Relaxed structures: P6/mmm YCu5(0001) on R-3c InF3(0001)

2 cells of YCu5(0001) on 2 of InF3(0001), with [11-20] along [11-20]; the film is strained by +1.8% and +1.8% in the plane and −1.2% along its normal. The learned potential PET-MAD placed the film on the substrate, for up to three pairs of terminations. DFT then relaxed up to 6 Å on each side of the interface, with the rest of the substrate held and the rest of the film rigid, and the same atoms of each slab alone.

The interface (30 Cu, 48 F, 16 In and 6 Y atoms), relaxed in r2SCAN+rVV10:
100
Lattice="-2.5413 4.4017 0 -7.6241 -4.4017 0 0 0 43.2" pbc="T T F"
F -7.574 -0.059 6.516
F -2.084 1.088 6.618
F -2.796 3.577 6.622
F -6.876 -2.542 6.775
F -5.333 1.786 6.755
F -4.351 -0.766 6.932
In -8.661 -1.655 7.368
In -4.901 -2.673 7.522
In -2.245 -0.776 7.466
F -8.604 -0.086 8.869
F -0.878 1.467 9.027
F -3.448 3.019 9.015
F -5.869 -1.537 9.056
F -6.116 1.396 9.134
F -3.274 -0.027 9.162
In -5.061 -0.015 10.24
In -0.014 0.021 10.286
F -6.756 -2.97 11.488
F -4.277 -1.467 11.488
F -6.756 0.036 11.488
F -1.673 0.036 11.488
F -4.215 1.431 11.488
F -1.736 2.934 11.488
In -5.083 -2.934 12.723
In -2.541 1.467 12.723
F -5.951 -1.503 13.958
F -8.43 0 13.958
F -3.347 0 13.958
F -5.951 1.503 13.958
F -0.868 1.503 13.958
F -3.409 2.898 13.958
In -7.624 -1.467 15.193
In -2.541 -1.467 15.193
F -6.819 -2.934 16.428
F -9.297 -1.431 16.428
F -4.215 -1.431 16.428
F -6.756 -0.036 16.428
F -1.673 -0.036 16.428
F -4.277 1.467 16.428
In -5.083 0 17.663
In 0 0 17.663
F -5.888 -1.467 18.898
F -8.492 0.036 18.898
F -3.409 0.036 18.898
F -5.951 1.431 18.898
F -0.868 1.431 18.898
F -3.347 2.934 18.898
In -5.074 -2.916 20.127
In -2.549 1.45 20.122
F -4.16 -1.476 21.293
F -6.877 -0.067 21.292
F -6.735 -2.887 21.384
F -1.699 0.048 21.422
F -4.202 1.594 21.358
F -1.783 2.886 21.425
In -7.699 -1.464 22.552
In -2.527 -1.432 22.634
F -6.08 1.379 23.498
F -3.507 0.092 23.579
F -5.968 -1.501 23.843
F -8.463 -0.088 23.912
F -8.124 -2.906 23.98
F -3.905 2.77 24.46
In -5.113 0.202 24.992
Y -6.459 -3.054 25.434
Y -3.722 2.587 26.65
Cu -8.255 -0.971 27.004
Cu -3.94 -0.824 26.977
Cu -6.46 0.97 27.001
Cu -1.268 1.061 27.001
Cu -7.573 -4.303 28.77
Cu -2.543 0.118 28.813
Cu -5.048 0.17 28.938
Cu -8.954 -2.071 29.001
Cu -3.74 -2.068 28.965
Cu -7.607 0.185 28.958
Y -6.346 -2.032 30.728
Y -3.778 2.325 30.725
Cu -3.769 -0.592 30.89
Cu -8.904 -0.54 30.882
Cu -1.231 0.804 30.859
Cu -6.333 0.884 30.909
Cu -7.6 -4.261 32.843
Cu -8.872 -2.062 32.845
Cu -3.789 -2.062 32.845
Cu -7.601 0.14 32.846
Cu -5.059 0.141 32.843
Cu -2.518 0.14 32.846
Cu -8.873 -0.592 34.804
Cu -3.791 -0.592 34.804
Cu -6.33 0.874 34.805
Cu -1.247 0.874 34.805
Y -6.332 -2.061 34.868
Y -3.791 2.341 34.868
Cu -7.604 -4.262 36.718
Cu -8.874 -2.059 36.716
Cu -3.791 -2.059 36.716
Cu -7.602 0.141 36.717
Cu -5.062 0.14 36.718
Cu -2.519 0.141 36.717

The strained slab of P6/mmm YCu5(0001) alone (30 Cu and 6 Y atoms), relaxed in r2SCAN+rVV10:
36
Lattice="-2.5413 4.4017 0 -7.6241 -4.4017 0 0 0 23.04" pbc="T T F"
Cu -8.894 -0.599 6.612
Cu -3.813 -0.597 6.612
Cu -6.328 0.882 6.612
Cu -1.247 0.884 6.612
Y -6.341 -2.059 6.764
Y -3.8 2.344 6.764
Cu -7.612 -4.259 8.588
Cu -8.882 -2.058 8.589
Cu -3.8 -2.059 8.588
Cu -7.612 0.142 8.587
Cu -5.07 0.142 8.589
Cu -2.529 0.143 8.587
Y -6.341 -2.058 10.559
Cu -8.891 -0.596 10.576
Cu -3.808 -0.597 10.575
Cu -6.333 0.881 10.575
Cu -1.25 0.881 10.575
Y -3.8 2.343 10.559
Cu -7.611 -4.258 12.549
Cu -8.883 -2.06 12.55
Cu -3.8 -2.06 12.55
Cu -5.07 0.143 12.549
Cu -7.612 0.143 12.551
Cu -2.529 0.143 12.551
Cu -8.884 -0.589 14.509
Cu -3.802 -0.589 14.509
Cu -6.34 0.877 14.51
Cu -1.258 0.877 14.51
Y -6.343 -2.058 14.574
Y -3.802 2.344 14.574
Cu -7.615 -4.26 16.423
Cu -8.885 -2.056 16.421
Cu -3.802 -2.056 16.421
Cu -7.613 0.143 16.422
Cu -5.073 0.142 16.423
Cu -2.53 0.143 16.422

The interface (30 Cu, 48 F, 16 In and 6 Y atoms), relaxed in r2SCAN+rVV10:
100
Lattice="-2.5413 4.4017 0 -7.6241 -4.4017 0 0 0 43.2" pbc="T T F"
F -7.574 -0.059 6.942
F -2.084 1.088 7.044
F -2.796 3.577 7.048
F -6.876 -2.542 7.201
F -5.333 1.786 7.181
F -4.351 -0.766 7.358
In -8.661 -1.655 7.794
In -4.901 -2.673 7.948
In -2.245 -0.776 7.892
F -8.604 -0.086 9.295
F -3.448 3.019 9.441
F -5.869 -1.537 9.482
F -0.878 1.467 9.454
F -3.274 -0.027 9.588
F -6.116 1.396 9.56
In -5.061 -0.015 10.666
In -0.014 0.021 10.711
F -6.756 -2.97 11.914
F -4.277 -1.467 11.914
F -6.756 0.036 11.914
F -1.673 0.036 11.914
F -4.215 1.431 11.914
F -1.736 2.934 11.914
In -5.083 -2.934 13.149
In -2.541 1.467 13.149
F -5.951 -1.503 14.384
F -8.43 0 14.384
F -3.347 0 14.384
F -5.951 1.503 14.384
F -0.868 1.503 14.384
F -3.409 2.898 14.384
In -7.624 -1.467 15.619
In -2.541 -1.467 15.619
F -6.819 -2.934 16.854
F -9.297 -1.431 16.854
F -4.215 -1.431 16.854
F -6.756 -0.036 16.854
F -1.673 -0.036 16.854
F -4.277 1.467 16.854
In -5.083 0 18.089
In 0 0 18.089
F -5.888 -1.467 19.324
F -8.492 0.036 19.324
F -3.409 0.036 19.324
F -5.951 1.431 19.324
F -0.868 1.431 19.324
F -3.347 2.934 19.324
In -2.531 1.458 20.528
In -5.094 -2.924 20.576
F -4.093 -1.502 21.704
F -1.621 0.035 21.744
F -4.209 1.453 21.732
F -6.814 -2.85 21.763
F -6.991 -0.041 21.824
F -1.826 2.846 21.917
In -4.94 2.953 22.938
In -7.746 -1.528 23.085
F -5.881 -1.542 24.037
F -3.354 0.049 24.022
F -5.955 1.493 24.039
F -8.409 -2.872 24.518
F -8.284 -0.139 24.548
F -3.589 2.865 24.509
In -5.084 -0.011 25.235
Cu -7.664 0.005 26.43
Cu -1.211 2.083 26.361
Cu -3.798 2.253 26.411
Cu -6.308 -2.16 26.546
Cu -2.619 -0.007 26.539
Cu -6.35 2.186 26.566
Y -0.019 0.026 28.289
Cu -7.7 -1.456 28.406
Y -5.063 -0.037 28.373
Cu -2.52 1.547 28.396
Cu -7.628 1.375 28.456
Cu -5.008 2.896 28.452
Cu -6.359 -2.217 30.39
Cu -7.62 -0.03 30.422
Cu -2.529 -0.001 30.385
Cu -6.345 2.184 30.402
Cu -3.792 2.184 30.418
Cu -1.265 2.185 30.414
Y -5.076 -0.016 32.331
Y -2.535 4.386 32.331
Cu -7.618 -1.483 32.391
Cu -7.617 1.452 32.39
Cu -2.534 1.452 32.39
Cu -5.076 2.919 32.391
Cu -6.345 -2.216 34.367
Cu -7.617 -0.017 34.367
Cu -2.534 -0.017 34.367
Cu -6.346 2.184 34.368
Cu -3.804 2.186 34.367
Cu -1.263 2.184 34.368
Y -5.079 -0.017 36.102
Y -2.538 4.385 36.102
Cu -7.618 -1.484 36.356
Cu -7.62 1.453 36.353
Cu -2.538 1.453 36.353
Cu -5.077 2.918 36.356

The strained slab of P6/mmm YCu5(0001) alone (30 Cu and 6 Y atoms), relaxed in r2SCAN+rVV10:
36
Lattice="-2.5413 4.4017 0 -7.6241 -4.4017 0 0 0 23.04" pbc="T T F"
Cu -8.883 -2.215 6.584
Cu -6.342 -2.214 6.583
Cu -7.612 -0.014 6.583
Cu -2.53 -0.014 6.583
Cu -6.342 2.187 6.584
Cu -3.8 2.187 6.583
Y -10.153 -0.014 8.35
Y -5.071 -0.014 8.35
Cu -7.611 -1.48 8.512
Cu -7.613 1.453 8.512
Cu -2.53 1.453 8.512
Cu -5.07 2.921 8.512
Cu -8.882 -2.215 10.479
Cu -6.342 -2.215 10.474
Cu -7.612 -0.014 10.474
Cu -2.529 -0.014 10.474
Cu -6.341 2.187 10.479
Cu -3.8 2.187 10.474
Y -10.153 -0.014 12.397
Y -5.07 -0.014 12.397
Cu -7.612 -1.481 12.457
Cu -7.611 1.454 12.456
Cu -2.528 1.454 12.456
Cu -5.071 2.921 12.457
Cu -8.882 -2.216 14.434
Cu -6.339 -2.214 14.433
Cu -7.611 -0.015 14.434
Cu -2.528 -0.015 14.434
Cu -6.34 2.186 14.434
Cu -3.798 2.187 14.433
Y -5.074 -0.015 16.168
Y -2.532 4.387 16.168
Cu -7.612 -1.482 16.422
Cu -7.615 1.454 16.419
Cu -2.532 1.454 16.419
Cu -5.071 2.92 16.422
